Relaxed structures: Pm-3m TiRu(100) on P42/mnm Ti2N(110)

7 cells of TiRu(100) on 3 of Ti2N(110), with [010] along [001]; the film is strained by −1.3% and −2.4% in the plane and +0.8% along its normal. The learned potential PET-MAD placed the film on the substrate, for up to three pairs of terminations. DFT then relaxed up to 6 Å on each side of the interface, with the rest of the substrate held and the rest of the film rigid, and the same atoms of each slab alone.

The interface (24 N, 28 Ru and 76 Ti atoms), relaxed in r2SCAN+rVV10:
128
Lattice="3.0236 0 0 0 20.9298 0 0 0 38.4" pbc="T T F"
N 3.022 6.972 6.935
N 3.022 13.948 6.935
N 3.022 20.925 6.935
N 1.51 3.483 7.137
N 1.51 10.46 7.137
N 1.51 17.436 7.137
Ti 1.511 1.412 7.153
Ti 1.512 5.556 7.154
Ti 1.511 8.388 7.153
Ti 1.512 12.533 7.154
Ti 1.511 15.365 7.153
Ti 1.512 19.509 7.154
Ti 0 3.485 8.404
Ti 0 10.462 8.404
Ti 0 17.439 8.404
Ti 0 6.972 9.095
Ti 0 13.949 9.095
Ti 0 20.926 9.095
Ti 1.512 2.065 10.509
N 3.023 3.486 10.486
Ti 1.511 4.904 10.511
N 1.512 6.972 10.517
Ti 1.512 9.042 10.509
N 3.023 10.463 10.486
Ti 1.511 11.881 10.511
N 1.512 13.948 10.517
Ti 1.512 16.018 10.509
N 3.023 17.439 10.486
Ti 1.511 18.857 10.511
N 1.512 20.925 10.517
Ti 0 0 11.905
Ti 0 6.977 11.905
Ti 0 13.953 11.905
Ti 0 3.488 12.555
Ti 0 10.465 12.555
Ti 0 17.442 12.555
N 0 0 13.974
Ti 1.512 1.419 13.974
N 1.512 3.488 13.974
Ti 1.512 5.558 13.974
N 0 6.977 13.974
Ti 1.512 8.396 13.974
N 1.512 10.465 13.974
Ti 1.512 12.534 13.974
N 0 13.953 13.974
Ti 1.512 15.372 13.974
N 1.512 17.442 13.974
Ti 1.512 19.511 13.974
Ti 0 3.457 15.343
Ti 0 17.457 15.344
Ti 0 10.397 15.434
Ti 0 14.062 16.032
Ti 0 20.921 16.017
Ti 0 7.055 16.151
Ti 1.512 1.995 17.343
N 0 3.409 17.343
Ti 1.512 12.028 17.347
Ti 1.512 4.825 17.402
Ti 1.512 16.138 17.385
N 0 17.52 17.355
Ti 1.512 18.91 17.36
N 0 10.527 17.515
N 1.512 14.105 17.467
N 1.512 20.913 17.473
N 1.512 6.929 17.575
Ti 1.512 9.12 17.8
Ti 0 14.234 18.94
Ti 0 20.894 18.964
Ti 0 6.517 19.054
Ti 0 3.176 19.349
Ti 0 17.617 19.362
Ti 0 11.241 19.452
Ru 1.512 1.458 20.658
Ru 1.512 4.566 20.702
Ru 1.512 13.064 20.745
Ru 1.512 16.105 20.666
Ru 1.512 19.27 20.653
Ru 1.511 7.513 20.848
Ru 1.511 10.139 20.956
Ti 0 20.794 22.149
Ti 0 5.898 22.229
Ti 0 14.717 22.177
Ti 3.023 2.891 22.265
Ti 3.023 17.748 22.259
Ti 3.023 8.8 22.435
Ti 3.023 11.754 22.364
Ru 1.511 1.343 23.775
Ru 1.511 4.343 23.814
Ru 1.511 13.295 23.84
Ru 1.511 16.267 23.783
Ru 1.511 19.28 23.769
Ru 1.511 7.307 23.901
Ru 1.511 10.3 23.937
Ti 3.023 2.825 25.347
Ti 3.023 14.801 25.345
Ti 3.023 17.784 25.34
Ti 3.023 20.771 25.325
Ti 3.023 5.804 25.372
Ti 3.023 8.805 25.431
Ti 3.023 11.818 25.401
Ru 1.511 1.337 26.915
Ru 1.511 4.327 26.915
Ru 1.511 7.316 26.915
Ru 1.511 10.306 26.915
Ru 1.511 13.296 26.915
Ru 1.511 16.286 26.915
Ru 1.511 19.276 26.915
Ti 0 2.833 28.445
Ti 0 5.823 28.445
Ti 0 8.813 28.445
Ti 0 11.803 28.445
Ti 0 14.793 28.445
Ti 0 17.783 28.445
Ti 0 20.773 28.445
Ru 1.511 1.334 30.027
Ru 1.511 4.324 30.027
Ru 1.511 7.314 30.027
Ru 1.511 10.304 30.027
Ru 1.511 13.294 30.027
Ru 1.511 16.284 30.027
Ru 1.511 19.274 30.027
Ti 3.023 2.835 31.492
Ti 3.023 5.825 31.492
Ti 3.023 8.815 31.492
Ti 3.023 11.805 31.492
Ti 3.023 14.795 31.492
Ti 3.023 17.785 31.492
Ti 3.023 20.774 31.492

The strained slab of Pm-3m TiRu(100) alone (28 Ru and 28 Ti atoms), relaxed in r2SCAN+rVV10:
56
Lattice="3.0236 0 0 0 20.9298 0 0 0 24" pbc="T T F"
Ru 1.509 1.349 6.693
Ru 1.509 4.338 6.693
Ru 1.509 7.329 6.693
Ru 1.509 10.319 6.693
Ru 1.509 13.309 6.693
Ru 1.509 16.299 6.693
Ru 1.509 19.288 6.693
Ti 3.021 2.844 8.004
Ti 3.021 5.833 8.004
Ti 3.021 8.823 8.004
Ti 3.021 11.814 8.004
Ti 3.021 14.803 8.004
Ti 3.021 17.793 8.004
Ti 3.021 20.783 8.004
Ru 1.51 1.349 9.635
Ru 1.51 4.339 9.635
Ru 1.51 7.329 9.635
Ru 1.51 10.319 9.635
Ru 1.51 13.309 9.635
Ru 1.51 16.299 9.635
Ru 1.51 19.289 9.635
Ti 3.022 2.844 11.121
Ti 3.022 5.834 11.121
Ti 3.022 8.824 11.121
Ti 3.022 11.814 11.121
Ti 3.022 14.804 11.121
Ti 3.022 17.794 11.121
Ti 3.022 20.784 11.121
Ru 1.51 1.349 12.688
Ru 1.51 4.339 12.688
Ru 1.51 7.329 12.688
Ru 1.51 10.319 12.688
Ru 1.51 13.309 12.688
Ru 1.51 16.299 12.688
Ru 1.51 19.289 12.688
Ti 3.022 2.846 14.218
Ti 3.022 5.836 14.218
Ti 3.022 8.826 14.218
Ti 3.022 11.816 14.218
Ti 3.022 14.806 14.218
Ti 3.022 17.796 14.218
Ti 3.022 20.785 14.218
Ru 1.509 1.347 15.8
Ru 1.509 4.337 15.8
Ru 1.509 7.327 15.8
Ru 1.509 10.316 15.8
Ru 1.509 13.306 15.8
Ru 1.509 16.296 15.8
Ru 1.509 19.286 15.8
Ti 3.021 2.847 17.265
Ti 3.021 5.837 17.265
Ti 3.021 8.827 17.265
Ti 3.021 11.817 17.265
Ti 3.021 14.807 17.265
Ti 3.021 17.797 17.265
Ti 3.021 20.787 17.265
